Relaxed structures from a DFT study of these cases:
- MoCl5 adsorbed on a full inhibitor layer of butylphosphonic acid (bound by BuPO3H2 + OH* → PC4H10O3* + H2O; 3.4 per nm²) on amorphous TiO2 with 4.1 OH per nm²
- the reaction [C4H9O3P]H* + MoCl5 → [C4H9O3P]MoCl4* + HCl at a full inhibitor layer of butylphosphonic acid (bound by BuPO3H2 + OH* → PC4H10O3* + H2O; 3.4 per nm²) on amorphous TiO2 with 4.1 OH per nm²
- the reaction MoCl5 → MoCl4* + Cl* at a full inhibitor layer of butylphosphonic acid (bound by BuPO3H2 + OH* → PC4H10O3* + H2O; 3.4 per nm²) on amorphous TiO2 with 4.1 OH per nm²
- the reaction O-H* + MoCl5 → O-MoCl4* + HCl at a full inhibitor layer of butylphosphonic acid (bound by BuPO3H2 + OH* → PC4H10O3* + H2O; 3.4 per nm²) on amorphous TiO2 with 4.1 OH per nm²
- MoCl5 adsorbed on a full inhibitor layer of butylphosphonic acid (bound by BuPO3H2 + OH* → PC4H10O3* + H2O; 3.4 per nm²), less one molecule per cell, on amorphous TiO2 with 4.1 OH per nm²
- the reaction [C4H9O3P]H* + MoCl5 → [C4H9O3P]MoCl4* + HCl at a full inhibitor layer of butylphosphonic acid (bound by BuPO3H2 + OH* → PC4H10O3* + H2O; 3.4 per nm²), less one molecule per cell, on amorphous TiO2 with 4.1 OH per nm²
- the reaction MoCl5 → MoCl4* + Cl* at a full inhibitor layer of butylphosphonic acid (bound by BuPO3H2 + OH* → PC4H10O3* + H2O; 3.4 per nm²), less one molecule per cell, on amorphous TiO2 with 4.1 OH per nm²
- the reaction O-H* + MoCl5 → O-MoCl4* + HCl at a full inhibitor layer of butylphosphonic acid (bound by BuPO3H2 + OH* → PC4H10O3* + H2O; 3.4 per nm²), less one molecule per cell, on amorphous TiO2 with 4.1 OH per nm²

They can include metastable forms and reference structures, such as a clean host or a free molecule. Learned potentials proposed many of the starting structures, and made any amorphous part.

A slab (C16Cl4H41MoO83P4Ti36, net moment 1 μB), relaxed in r2SCAN+rVV10 with the first 47 atoms held:
185
Lattice="13 0 0 -6.5 11.2583 0 0 0 30" pbc="T T F"
O 7.145 3.862 6
O -3.152 5.491 6.403
O 4.19 3.112 6.476
O 3.922 0.177 6.751
Ti 8.773 4.061 6.781
O -2.293 8.465 6.923
O 9.6 2.466 7.042
Ti 5.65 3.967 7.069
Ti -2.344 6.75 7.475
Ti 3.905 1.723 7.724
O 5.365 5.664 7.66
Ti -2.189 10.043 7.885
O -0.652 6.258 7.987
Ti 9.406 1.253 8.396
O 8.118 4.448 8.43
O 4.618 8.38 8.356
O 4.009 11.092 8.418
O 5.609 2.754 8.466
O 7.615 0.843 8.588
O 2.293 1.978 8.579
O -0.467 9.516 8.633
O -3.709 9.711 8.83
Ti 5.281 6.845 9.042
O 4.681 0.531 9.054
O -3.212 6.684 9.059
O 7.301 7.459 9.077
O 1.489 4.777 9.332
O 6.505 10.214 9.357
Ti 4.756 9.804 9.48
Ti 6.247 1.338 9.596
Ti 8.244 5.801 9.605
Ti 0.101 5.889 9.558
Ti -5.105 9.102 9.731
O 9.809 2.031 9.945
O 3.756 6.204 9.909
Ti 1.299 1.832 10.098
Ti 0.307 9.35 10.187
O 2.165 9.78 10.227
O -0.526 1.768 10.281
O 6.402 5.481 10.282
O 0.693 7.411 10.531
Ti 2.87 4.807 10.566
O -1.097 5.112 10.661
O 4.293 3.589 10.766
O 5.373 8.192 10.752
O -0.17 11.157 10.923
O 1.778 0.325 10.963
Ti 10.997 1.431 11.201
O 6.789 2.554 11.154
O 8.9 5.063 11.166
O 1.799 3.089 11.33
O -1.35 8.977 11.336
O 4.363 10.749 11.26
Ti 5.818 4.235 11.402
O -4.442 8.747 11.429
Ti -2.448 4.961 11.836
Ti 2.666 10.123 11.965
O 1.956 5.53 12.088
O 10.636 3.06 12.168
O 8.746 0.698 12.311
O 4.663 5.605 12.283
Ti 1.528 7.312 12.271
O 3.141 8.162 12.327
Ti -2.878 8.578 12.27
Ti 5.104 7.533 12.379
O 0.95 9.325 12.422
O -2.414 6.782 12.499
Ti 2.198 0.081 12.746
Ti -0.709 10.371 12.725
Ti 7.421 1.814 12.813
O -2.673 10.499 12.817
O 6.837 6.987 12.963
O 11.939 1.205 13.052
Ti 1.85 3.378 13.198
O 6.299 4.03 13.312
O 6.117 0.791 13.422
O 5.595 9.047 13.37
O 2.248 1.655 13.578
O -5.487 10.374 13.679
O -2.165 4.789 13.785
O 0.416 6.842 13.775
Ti -1.505 2.995 13.874
O 0.252 3.626 13.936
H 0.298 5.892 13.947
Ti 5.415 10.846 13.943
O -3.734 8.214 14.014
Ti 7.348 8.368 13.989
Ti 4.689 5.08 14.09
O 3.653 10.459 14.126
O 3.203 4.11 14.183
O -0.871 9.231 14.223
O 8.07 2.624 14.431
Ti -2.88 6.486 14.383
O 4.421 6.865 14.419
Ti 7.372 4.358 14.877
O 8.528 5.682 14.877
O 10.53 2.357 15.213
O 1.666 8.66 15.243
Ti -0.141 8.055 15.368
O 8.182 0.262 15.478
H 3.56 0.691 15.578
O 5.838 4.983 15.625
O -1.723 6.986 15.591
O 12.438 0.061 15.658
O 6.751 7.947 15.655
Ti 2.761 9.893 15.815
Ti 8.973 1.682 15.998
Ti 5.093 7.343 16.099
H 3.472 3.157 16.29
O 4.219 8.843 16.373
H 2.205 6.05 16.492
O 0.667 6.28 16.536
C 3.366 0.456 16.626
O 3.214 5.904 16.566
O 8.166 3.719 16.713
O -0.886 4.259 16.69
H 2.281 0.447 16.763
H -2.751 10.708 16.815
O 10.302 0.43 16.872
P 11.86 0.557 17.028
H -0.788 3.245 16.992
O -0.268 8.88 17.096
H 5.109 1.508 17.314
C 3.457 2.89 17.349
O -0.664 1.921 17.415
C 4.033 1.487 17.529
P -0.114 5.346 17.467
H 2.41 2.903 17.659
O 1.959 9.896 17.674
H 5.314 3.853 17.813
H 5.892 9.647 17.788
O 5.103 6.523 17.892
P 3.835 5.656 18.016
C 4.275 3.913 18.146
P 0.724 9.217 18.23
Cl 7.897 1.506 18.29
H -2.236 5.856 18.309
H -1.251 7.277 18.28
C 5.899 10.632 18.257
O 0.879 4.546 18.386
Cl 8.298 6.191 18.36
Mo 8.236 3.921 18.476
H -6.06 10.888 18.475
H 3.937 1.191 18.581
C -1.246 6.226 18.559
H 1.569 5.115 18.831
H 1.937 7.391 18.927
O 2.866 6.075 19.088
O 1.132 7.969 19.067
H -0.38 11.154 19.061
H 4.264 3.669 19.212
H 3.983 10.653 19.225
Cl 10.22 3.442 19.335
H -1.267 9.673 19.313
C -0.276 10.128 19.416
C 5.035 10.625 19.52
H 4.983 8.498 19.803
H 7.401 9.082 19.997
H 11.728 0.275 20.102
C -0.97 6.054 20.058
Cl 6.842 3.923 20.253
H -0.931 4.994 20.319
H 0.01 6.463 20.303
C 5.279 9.383 20.376
H 2.289 10.187 20.493
H -2.086 7.803 20.63
H -3.011 6.321 20.699
C 6.722 9.229 20.841
H 8.053 0.461 20.904
C -2.025 6.746 20.913
C 0.178 10.061 20.875
H 0.171 9.015 21.194
H 4.616 9.424 21.247
C 1.553 10.654 21.154
H 7.057 10.115 21.388
H 6.834 8.366 21.499
H -0.572 10.576 21.486
C -1.723 6.626 22.4
H -0.754 7.07 22.641
C 1.974 10.46 22.603
H -1.689 5.578 22.707
H 2.952 10.903 22.797
H 2.033 9.398 22.852
H -2.481 7.127 23.006
H 1.258 10.922 23.287

A slab (C16H42O83P4Ti36), relaxed in r2SCAN+rVV10 with the first 47 atoms held:
181
Lattice="13 0 0 -6.5 11.2583 0 0 0 30" pbc="T T F"
O 7.145 3.862 6
O -3.152 5.491 6.403
O 4.19 3.112 6.476
O 3.922 0.177 6.751
Ti 8.773 4.061 6.781
O -2.293 8.465 6.923
O 9.6 2.466 7.042
Ti 5.65 3.967 7.07
Ti -2.344 6.75 7.475
Ti 3.905 1.723 7.724
O 5.365 5.664 7.66
Ti -2.189 10.043 7.885
O -0.652 6.258 7.987
Ti 9.406 1.253 8.396
O 8.118 4.448 8.43
O 4.618 8.38 8.356
O 4.009 11.092 8.418
O 5.609 2.754 8.466
O 7.615 0.843 8.588
O 2.293 1.978 8.579
O -0.467 9.516 8.633
O -3.709 9.711 8.83
Ti 5.281 6.845 9.042
O 4.681 0.531 9.054
O -3.212 6.684 9.059
O 7.301 7.459 9.077
O 1.489 4.777 9.332
O 6.505 10.214 9.357
Ti 4.756 9.804 9.48
Ti 6.247 1.338 9.596
Ti 8.244 5.801 9.605
Ti 0.101 5.889 9.558
Ti -5.105 9.102 9.731
O 9.809 2.031 9.945
O 3.756 6.204 9.909
Ti 1.299 1.832 10.098
Ti 0.307 9.35 10.187
O 2.165 9.78 10.227
O -0.526 1.768 10.281
O 6.402 5.481 10.282
O 0.693 7.411 10.531
Ti 2.87 4.807 10.566
O -1.097 5.112 10.661
O 4.293 3.589 10.766
O 5.373 8.192 10.752
O -0.17 11.157 10.923
O 1.778 0.325 10.963
O 6.786 2.571 11.083
O 8.88 5.016 11.145
Ti 10.989 1.417 11.198
O 1.811 3.087 11.341
O -1.357 8.973 11.341
O 4.386 10.725 11.259
Ti 5.811 4.253 11.433
O -4.474 8.798 11.446
Ti -2.46 4.945 11.808
Ti 2.684 10.108 11.943
O 10.676 3.058 12.142
O 1.986 5.532 12.105
O 8.801 0.697 12.17
O 4.706 5.615 12.318
Ti 1.525 7.309 12.28
O 3.143 8.16 12.35
Ti -2.904 8.589 12.263
O -2.521 6.782 12.437
Ti 5.101 7.544 12.389
O 0.951 9.325 12.415
Ti 7.461 1.787 12.66
Ti -0.718 10.345 12.726
Ti 2.18 0.086 12.752
O -2.681 10.518 12.818
O 6.838 7.046 12.959
O 11.921 1.196 13.095
Ti 1.917 3.397 13.215
O 6.278 3.908 13.352
O 5.524 9.069 13.43
O 6.276 0.714 13.486
O 2.268 1.659 13.581
O -2.096 4.825 13.73
O 0.381 6.858 13.75
O -5.524 10.414 13.714
Ti -1.422 3.024 13.828
O 0.305 3.669 13.922
H 0.256 5.906 13.912
O -3.763 8.223 14.002
Ti 7.331 8.429 13.99
Ti 5.347 10.858 14.031
O 8.327 2.591 14.111
Ti 4.779 5.019 14.13
O 3.258 4.09 14.245
O -0.881 9.26 14.234
O 3.556 10.593 14.158
Ti -2.957 6.464 14.327
O 4.425 6.804 14.494
O 8.564 5.538 14.908
H 7.19 0.282 15.024
Ti 7.436 4.178 15.035
O 1.618 8.676 15.215
O 10.72 2.567 15.308
Ti -0.197 8.039 15.385
O -1.791 7.021 15.498
O 7.958 0.287 15.627
O 5.908 4.978 15.64
O 6.796 7.972 15.662
O 12.308 0.044 15.777
Ti 9.058 1.883 15.762
Ti 2.699 9.882 15.847
H 3.471 1.465 16.038
Ti 5.128 7.402 16.089
O 4.248 8.928 16.247
O 8.097 3.175 16.508
O 0.536 6.229 16.476
H 5.11 1.214 16.641
H -2.243 4.895 16.673
O 10.108 0.534 16.849
H 2.045 6.33 16.772
C 4.05 1.164 16.915
H 3.554 3.795 16.851
O 3.052 6.366 16.949
O 0.55 3.782 17.016
H 3.811 0.12 17.131
P 11.661 0.509 17.135
O -0.317 8.86 17.1
H -0.022 2.928 17.236
H 8.747 6.224 17.331
P -0.002 5.157 17.433
H 5.161 3.603 17.527
O -0.797 1.811 17.619
C -1.774 5.057 17.644
O 2.004 9.718 17.662
C 4.097 3.525 17.761
O 5.191 6.676 17.92
H -2.037 7.186 17.936
H 6.26 9.856 18.016
C 3.746 2.08 18.097
H -1.92 4.129 18.211
P 0.678 9.212 18.243
H 2.682 2.016 18.348
P 3.786 6.222 18.337
C 9.095 6.229 18.368
C -2.381 6.252 18.386
C 5.458 10.502 18.387
H -0.565 11.191 18.418
H 4.563 9.881 18.46
H -4.185 8.361 18.624
H 8.734 5.295 18.814
C 3.743 4.52 18.869
O 0.58 5.47 18.862
H 4.301 1.757 18.987
H 0.579 6.456 19.048
H 7.403 7.393 19.059
C 8.493 7.426 19.091
H 2.721 4.361 19.228
O 0.928 8.012 19.155
C -0.074 10.556 19.159
H 8.117 0.619 19.323
H 2.239 7.569 19.306
H -2.023 6.248 19.421
O 3.202 7.125 19.427
H 0.273 0.36 19.684
H 4.408 4.432 19.735
H -0.86 10.12 19.785
C 5.821 11.085 19.753
C 7.413 0.118 19.996
H 11.58 0.575 20.048
H -4.198 7.454 20.14
H 6.847 0.91 20.5
H 6.6 9.222 20.493
H 2.362 9.875 20.528
C 5.902 10 20.82
H 4.925 9.511 20.91
C 1.691 10.576 21.034
H 9.689 0.843 21.394
H 0.997 9.961 21.619
C 8.997 0.216 21.961
H -5.662 10.991 22.107
C 6.339 10.552 22.17
H 12.158 0.076 22.513
H 8.343 0.88 22.531
H 3.084 10.891 22.672
H 6.364 9.772 22.933

A slab (C16H42O83P4Ti36), relaxed in r2SCAN+rVV10 with the first 47 atoms held:
181
Lattice="13 0 0 -6.5 11.2583 0 0 0 30" pbc="T T F"
O 7.145 3.862 6
O -3.152 5.491 6.403
O 4.19 3.112 6.476
O 3.922 0.177 6.751
Ti 8.773 4.061 6.781
O -2.293 8.465 6.923
O 9.6 2.466 7.042
Ti 5.65 3.967 7.07
Ti -2.344 6.75 7.475
Ti 3.905 1.723 7.724
O 5.365 5.664 7.66
Ti -2.189 10.043 7.885
O -0.652 6.258 7.987
Ti 9.406 1.253 8.396
O 8.118 4.448 8.43
O 4.618 8.38 8.356
O 4.009 11.092 8.418
O 5.609 2.754 8.466
O 7.615 0.843 8.588
O 2.293 1.978 8.579
O -0.467 9.516 8.633
O -3.709 9.711 8.83
Ti 5.281 6.845 9.042
O 4.681 0.531 9.054
O -3.212 6.684 9.059
O 7.301 7.459 9.077
O 1.489 4.777 9.332
O 6.505 10.214 9.357
Ti 4.756 9.804 9.48
Ti 6.247 1.338 9.596
Ti 8.244 5.801 9.605
Ti 0.101 5.889 9.558
Ti -5.105 9.102 9.731
O 9.809 2.031 9.945
O 3.756 6.204 9.909
Ti 1.299 1.832 10.098
Ti 0.307 9.35 10.187
O 2.165 9.78 10.227
O -0.526 1.768 10.281
O 6.402 5.481 10.282
O 0.693 7.411 10.531
Ti 2.87 4.807 10.566
O -1.097 5.112 10.661
O 4.293 3.589 10.766
O 5.373 8.192 10.752
O -0.17 11.157 10.923
O 1.778 0.325 10.963
O 6.784 2.57 11.094
O 8.88 5.019 11.148
Ti 10.989 1.419 11.197
O 1.814 3.089 11.331
O -1.365 8.977 11.337
O 4.384 10.729 11.256
Ti 5.808 4.257 11.436
O -4.464 8.803 11.445
Ti -2.462 4.951 11.81
Ti 2.688 10.104 11.942
O 10.675 3.06 12.143
O 1.978 5.532 12.101
O 8.803 0.697 12.178
O 4.699 5.611 12.305
Ti 1.52 7.308 12.287
O 3.137 8.16 12.344
Ti -2.903 8.593 12.277
O -2.521 6.785 12.448
Ti 5.105 7.542 12.395
O 0.947 9.327 12.412
Ti 7.465 1.786 12.666
Ti -0.721 10.346 12.715
Ti 2.171 0.081 12.754
O -2.684 10.527 12.821
O 6.842 7.044 12.963
O 11.925 1.198 13.1
Ti 1.905 3.399 13.199
O 6.263 3.924 13.371
O 5.53 9.074 13.425
O 6.279 0.708 13.49
O 2.243 1.658 13.572
O -2.115 4.826 13.734
O -5.525 10.41 13.734
Ti -1.432 3.033 13.83
O 0.399 6.844 13.778
O 0.29 3.685 13.89
H 0.233 5.893 13.906
O -3.776 8.218 14.016
Ti 7.316 8.416 14.018
Ti 5.373 10.863 14.031
O 8.31 2.609 14.119
Ti 4.76 5.026 14.124
O 3.568 10.587 14.142
O 3.244 4.089 14.223
O -0.907 9.233 14.206
Ti -2.966 6.465 14.339
O 4.435 6.82 14.438
O 8.554 5.538 14.932
H 7.2 0.297 14.996
Ti 7.41 4.194 15.055
O 1.597 8.696 15.184
O 10.703 2.577 15.309
Ti -0.205 8.054 15.387
O -1.786 7.013 15.5
O 7.958 0.295 15.613
O 5.879 5.019 15.658
O 6.759 7.938 15.676
O 12.311 0.047 15.784
Ti 9.046 1.896 15.766
Ti 2.721 9.879 15.792
Ti 5.094 7.327 16.097
H 2.571 1.186 16.191
O 4.203 8.86 16.219
H 4.296 0.887 16.372
O 8.066 3.177 16.519
H 2.139 6.257 16.567
O 0.515 6.369 16.624
O 3.125 6.115 16.704
O 10.108 0.539 16.834
H 3.093 3.611 16.795
O 0.37 3.903 16.844
H -2.309 4.984 16.814
C 3.344 0.915 16.914
P 11.661 0.545 17.132
H -0.123 3.037 17.143
H 4.78 3.278 17.133
O -0.36 9.001 17.056
H -3.365 11.159 17.265
H 8.733 6.383 17.358
P -0.058 5.243 17.489
O -0.809 1.856 17.602
C 3.784 3.308 17.585
O 2.012 9.743 17.62
H 6.035 0.327 17.843
C -1.822 5.197 17.767
O 5.039 6.698 17.969
H -2.046 7.339 17.959
C 3.383 1.916 18.062
P 0.599 9.535 18.138
H 5.011 9.633 18.082
P 3.651 6.071 18.221
H -1.963 4.301 18.386
C -2.414 6.434 18.447
C 9.061 6.435 18.401
H 6.551 10.417 18.419
C 5.467 10.571 18.391
H 2.391 1.974 18.526
H -4.194 8.579 18.544
C 3.761 4.342 18.718
C -0.09 11.069 18.732
H 8.317 0.791 18.831
H 4.073 1.581 18.844
H 6.533 2.537 18.86
O 0.518 5.342 18.945
H 8.676 5.53 18.885
H 7.37 7.657 19.001
H 1.326 5.912 19.078
O 2.712 6.798 19.14
C 8.46 7.674 19.052
H 2.88 4.173 19.345
H 1.496 7.984 19.315
H 4.634 4.244 19.371
O 0.685 8.557 19.357
H -0.958 10.834 19.357
C 7.429 0.685 19.462
H -2.066 6.474 19.484
H 10.392 0.05 19.672
C 6.886 2.071 19.787
H 8.802 3.073 19.763
C 4.935 10.984 19.765
H 11.998 0.584 20.141
H -4.25 7.75 20.103
H 7.761 0.188 20.38
H 6.016 1.982 20.447
C 7.944 2.957 20.43
H 4.4 8.996 20.362
H 7.556 3.953 20.649
H 6.033 9.452 20.802
C 5.003 9.824 20.751
H 8.306 2.525 21.366
C 4.522 10.213 22.141
H 3.496 10.586 22.109
H 5.146 11.003 22.567
H 4.546 9.362 22.823

A slab (C16Cl5H42MoO83P4Ti36, net moment 1 μB), relaxed in r2SCAN+rVV10 with the first 47 atoms held:
187
Lattice="13 0 0 -6.5 11.2583 0 0 0 30" pbc="T T F"
O 7.145 3.862 6
O -3.152 5.491 6.403
O 4.19 3.112 6.476
O 3.922 0.177 6.751
Ti 8.773 4.061 6.781
O -2.293 8.465 6.923
O 9.6 2.466 7.042
Ti 5.65 3.967 7.07
Ti -2.344 6.75 7.475
Ti 3.905 1.723 7.724
O 5.365 5.664 7.66
Ti -2.189 10.043 7.885
O -0.652 6.258 7.987
Ti 9.406 1.253 8.396
O 8.118 4.448 8.43
O 4.618 8.38 8.356
O 4.009 11.092 8.418
O 5.609 2.754 8.466
O 7.615 0.843 8.588
O 2.293 1.978 8.579
O -0.467 9.516 8.633
O -3.709 9.711 8.83
Ti 5.281 6.845 9.042
O 4.681 0.531 9.054
O -3.212 6.684 9.059
O 7.301 7.459 9.077
O 1.489 4.777 9.332
O 6.505 10.214 9.357
Ti 4.756 9.804 9.48
Ti 6.247 1.338 9.596
Ti 8.244 5.801 9.605
Ti 0.101 5.889 9.558
Ti -5.105 9.102 9.731
O 9.809 2.031 9.945
O 3.756 6.204 9.909
Ti 1.299 1.832 10.098
Ti 0.307 9.35 10.187
O 2.165 9.78 10.227
O -0.526 1.768 10.281
O 6.402 5.481 10.282
O 0.693 7.411 10.531
Ti 2.87 4.807 10.566
O -1.097 5.112 10.661
O 4.293 3.589 10.766
O 5.373 8.192 10.752
O -0.17 11.157 10.923
O 1.778 0.325 10.963
Ti 10.983 1.42 11.202
O 6.798 2.553 11.154
O 8.884 5.035 11.156
O 1.818 3.082 11.341
O -1.349 8.967 11.34
O 4.388 10.734 11.27
Ti 5.82 4.221 11.404
O -4.427 8.755 11.424
Ti -2.461 4.961 11.82
Ti 2.668 10.125 11.961
O 10.642 3.067 12.146
O 1.962 5.531 12.087
O 8.829 0.743 12.235
O 4.662 5.589 12.273
Ti 1.523 7.312 12.266
O 3.137 8.169 12.299
Ti -2.869 8.593 12.28
Ti 5.071 7.515 12.362
O 0.955 9.337 12.416
O -2.481 6.777 12.481
Ti 2.184 0.091 12.746
Ti -0.702 10.37 12.738
Ti 7.528 1.848 12.801
O -2.668 10.54 12.811
O 6.811 6.986 12.946
O 11.846 1.217 13.118
Ti 1.827 3.379 13.212
O 6.229 3.925 13.347
O 5.526 9.023 13.382
O 6.361 0.705 13.542
O 2.178 1.658 13.61
O -5.53 10.37 13.611
O 0.364 6.846 13.711
O -2.209 4.78 13.768
Ti -1.527 3.005 13.856
O 0.177 3.66 13.86
H 0.239 5.897 13.879
Ti 7.316 8.389 13.945
Ti 5.322 10.803 13.944
O -3.784 8.206 14.008
Ti 4.618 5.083 14.079
O 3.555 10.493 14.096
O 3.129 4.11 14.25
O -0.904 9.239 14.19
Ti -2.99 6.463 14.35
O 8.254 2.631 14.367
O 4.281 6.844 14.406
Ti 7.274 4.259 14.908
O 8.515 5.496 14.943
H 7.367 0.412 15.098
O 1.617 8.665 15.165
O 10.617 2.551 15.421
Ti -0.171 8.028 15.352
O -1.778 7.002 15.458
O 5.78 5.181 15.555
O 6.774 7.927 15.61
O 8.116 0.32 15.719
O 5.912 11.149 15.662
Ti 2.756 9.801 15.857
Ti 5.141 7.274 16.039
Ti 9.181 1.834 16.194
O 4.255 8.819 16.235
O 0.588 6.232 16.389
H 4.402 1.091 16.483
H 2.646 1.254 16.537
H -2.205 4.914 16.621
H 2.126 6.295 16.729
O 10.281 0.333 16.805
O 0.499 3.774 16.823
Cl 7.16 3.04 16.926
O 3.124 6.275 16.916
H 9.04 6.716 16.942
P 11.861 0.336 17.065
C 3.53 1.039 17.143
H 0.012 2.905 17.114
H 4.603 3.567 17.122
O -0.3 8.826 17.055
H 2.857 3.67 17.172
P 0.035 5.154 17.33
H 3.447 0.009 17.501
O -0.622 1.661 17.485
C -1.724 5.124 17.577
O 2.01 9.651 17.627
C 3.739 3.464 17.782
H 6.221 9.507 17.78
O 5.243 6.64 17.894
H -1.804 7.267 17.933
C 9.199 6.512 18.003
O 9.516 2.446 18.137
H -1.862 4.234 18.197
H 8.685 5.568 18.211
P 0.68 9.155 18.229
C 3.653 2.032 18.295
P 3.843 6.181 18.327
C -2.309 6.36 18.268
C 5.716 10.328 18.293
H -4.014 8.601 18.536
H 7.489 7.662 18.635
H 4.752 9.94 18.636
H -0.857 10.917 18.557
O 0.69 5.38 18.74
C 8.564 7.629 18.809
H 4.535 1.804 18.904
C 3.831 4.495 18.913
H 2.783 1.94 18.956
H 0.654 6.35 18.992
O 0.939 7.935 19.104
H -5.415 10.991 19.148
C -0.049 10.496 19.164
H 0.732 11.254 19.221
H -2.132 6.267 19.343
H 2.28 7.533 19.265
O 3.249 7.123 19.374
H 4.741 4.359 19.508
C 6.547 10.845 19.47
H 2.976 4.405 19.587
H -0.318 0.566 19.778
Mo 9.43 2.503 19.873
H -4.273 7.484 19.88
H -1.695 8.441 19.969
H -2.618 9.923 20.108
Cl 7.146 2.317 20.303
H 6.876 8.917 20.392
Cl -1.375 2.813 20.531
Cl 9.629 0.345 20.627
C -1.822 9.336 20.584
C -0.534 10.145 20.571
Cl 9.126 4.618 20.749
C 6.498 9.905 20.668
H 5.453 9.764 20.962
H 0.253 9.6 21.099
H -0.681 11.083 21.116
H -4.663 10.622 21.565
C -5.708 10.463 21.841
H -3.173 8.365 21.985
C -2.24 8.931 21.99
H 0.383 0.166 22.161
H -1.473 8.308 22.456
H -2.388 9.808 22.625
H 7.275 9.787 22.697

A slab (C16Cl5H42MoO83P4Ti36, net moment 1 μB), relaxed in r2SCAN+rVV10 with the first 47 atoms held:
187
Lattice="13 0 0 -6.5 11.2583 0 0 0 30" pbc="T T F"
O 7.145 3.862 6
O -3.152 5.491 6.403
O 4.19 3.112 6.476
O 3.922 0.177 6.751
Ti 8.773 4.061 6.781
O -2.293 8.465 6.923
O 9.6 2.466 7.042
Ti 5.65 3.967 7.07
Ti -2.344 6.75 7.475
Ti 3.905 1.723 7.724
O 5.365 5.664 7.66
Ti -2.189 10.043 7.885
O -0.652 6.258 7.987
Ti 9.406 1.253 8.396
O 8.118 4.448 8.43
O 4.618 8.38 8.356
O 4.009 11.092 8.418
O 5.609 2.754 8.466
O 7.615 0.843 8.588
O 2.293 1.978 8.579
O -0.467 9.516 8.633
O -3.709 9.711 8.83
Ti 5.281 6.845 9.042
O 4.681 0.531 9.054
O -3.212 6.684 9.059
O 7.301 7.459 9.077
O 1.489 4.777 9.332
O 6.505 10.214 9.357
Ti 4.756 9.804 9.48
Ti 6.247 1.338 9.596
Ti 8.244 5.801 9.605
Ti 0.101 5.889 9.558
Ti -5.105 9.102 9.731
O 9.809 2.031 9.945
O 3.756 6.204 9.909
Ti 1.299 1.832 10.098
Ti 0.307 9.35 10.187
O 2.165 9.78 10.227
O -0.526 1.768 10.281
O 6.402 5.481 10.282
O 0.693 7.411 10.531
Ti 2.87 4.807 10.566
O -1.097 5.112 10.661
O 4.293 3.589 10.766
O 5.373 8.192 10.752
O -0.17 11.157 10.923
O 1.778 0.325 10.963
O 6.79 2.575 11.115
Ti 10.977 1.405 11.204
O 8.91 5.056 11.16
O 1.815 3.077 11.35
O -1.318 8.958 11.339
O 4.427 10.705 11.266
Ti 5.788 4.248 11.427
O -4.392 8.751 11.418
Ti -2.447 4.96 11.836
Ti 2.704 10.093 11.933
O 10.707 3.071 12.132
O 1.92 5.535 12.067
O 8.934 0.71 12.182
O 4.599 5.609 12.27
Ti 1.518 7.304 12.276
O 3.139 8.152 12.297
Ti -2.83 8.59 12.273
Ti 5.079 7.501 12.362
O 0.976 9.34 12.43
O -2.411 6.773 12.514
Ti 2.219 0.072 12.732
Ti 7.581 1.806 12.663
Ti -0.65 10.378 12.783
O -2.624 10.534 12.813
O 6.828 6.964 12.921
O 11.815 1.194 13.146
Ti 1.789 3.338 13.221
O 6.065 3.966 13.357
O 5.561 9.017 13.368
O 6.47 0.673 13.57
O 2.191 1.629 13.613
O -5.495 10.348 13.589
O -2.232 4.756 13.81
O 0.429 6.852 13.791
O 8.289 2.903 13.904
Ti -1.585 2.986 13.886
O 0.125 3.583 13.884
Ti 7.346 8.359 13.921
H 0.295 5.905 13.956
O -3.746 8.211 14.004
Ti 5.387 10.788 13.957
Ti 4.583 5.073 14.103
O 3.061 4.122 14.228
O -0.876 9.219 14.224
O 3.624 10.473 14.178
Ti -2.943 6.482 14.37
O 4.327 6.867 14.392
Ti 7.332 4.289 14.798
O 8.507 5.592 14.901
H 7.614 0.616 15.169
O 1.632 8.707 15.228
Ti -0.148 8.043 15.412
O 10.567 2.516 15.527
O 5.812 5.178 15.545
O -1.737 6.988 15.519
O 6.8 7.928 15.598
O 6.04 11.131 15.661
O 8.358 0.463 15.781
Ti 2.842 9.791 15.866
Ti 5.195 7.215 16.036
O 4.24 8.736 16.3
Ti 9.481 1.71 16.623
H 2.351 6.083 16.602
O 0.653 6.314 16.555
H -2.115 4.853 16.701
O 3.31 5.842 16.742
Cl 7.46 3.105 16.846
O 0.606 3.859 16.794
O 10.539 0.202 17.039
P 12.14 0.262 17.119
H 0.209 2.984 17.112
O -0.309 8.919 17.105
H 8.92 6.251 17.165
P 0.102 5.19 17.433
O -0.404 1.617 17.521
O 1.999 9.816 17.644
C -1.652 5.064 17.666
H 6.382 9.333 17.681
O 5.2 6.723 17.926
H -1.939 7.191 17.946
H 4.894 3.855 18.041
P 3.893 5.969 18.245
C 9.182 6.203 18.226
P 0.642 9.423 18.217
C 6.175 10.24 18.249
H -1.755 4.155 18.27
H -0.859 11.232 18.32
C -2.306 6.253 18.368
O 9.641 2.303 18.506
H 2.427 3.387 18.452
H 8.806 5.238 18.585
H -4.172 8.302 18.622
H -5.871 10.601 18.649
C 4.323 4.345 18.836
H 7.405 7.271 18.799
O 0.605 5.327 18.903
H 3.998 1.561 19.024
C 8.479 7.324 18.965
H 4.278 9.52 18.982
C -0.139 10.811 19.028
H 1.475 5.787 19.053
O 2.885 6.642 19.127
H 7.148 0.298 19.167
H 1.708 7.805 19.21
C 3.125 3.511 19.285
O 0.868 8.331 19.306
H -2.019 6.242 19.422
C 5.183 9.98 19.389
H 1.504 1.345 19.515
H -2.761 10.083 19.622
H 5.023 4.509 19.662
C 3.499 2.134 19.815
H -1.756 8.662 19.815
H 4.885 10.931 19.837
H 8.658 7.259 20.04
H 6.03 8.12 20.043
H 2.584 4.049 20.067
Mo 9.496 2.444 20.249
C 2.258 1.399 20.305
Cl 7.184 2.831 20.295
C -2.023 9.614 20.284
C -0.795 10.507 20.377
C 5.773 9.089 20.475
H 2.484 0.384 20.635
H 4.227 2.237 20.626
H 5.432 0.206 20.83
Cl 11.731 2.153 20.778
H 6.711 9.529 20.834
H -0.056 10.051 21.039
H 1.803 1.927 21.145
Cl 9.69 4.494 21.234
Cl 9.056 0.486 21.317
H 3.869 8.463 21.296
H -3.549 8.765 21.583
C 4.815 8.888 21.641
C -2.632 9.352 21.654
H 4.596 9.835 22.137
H -2.874 10.288 22.163
H -1.932 8.804 22.289
H 5.236 8.208 22.383
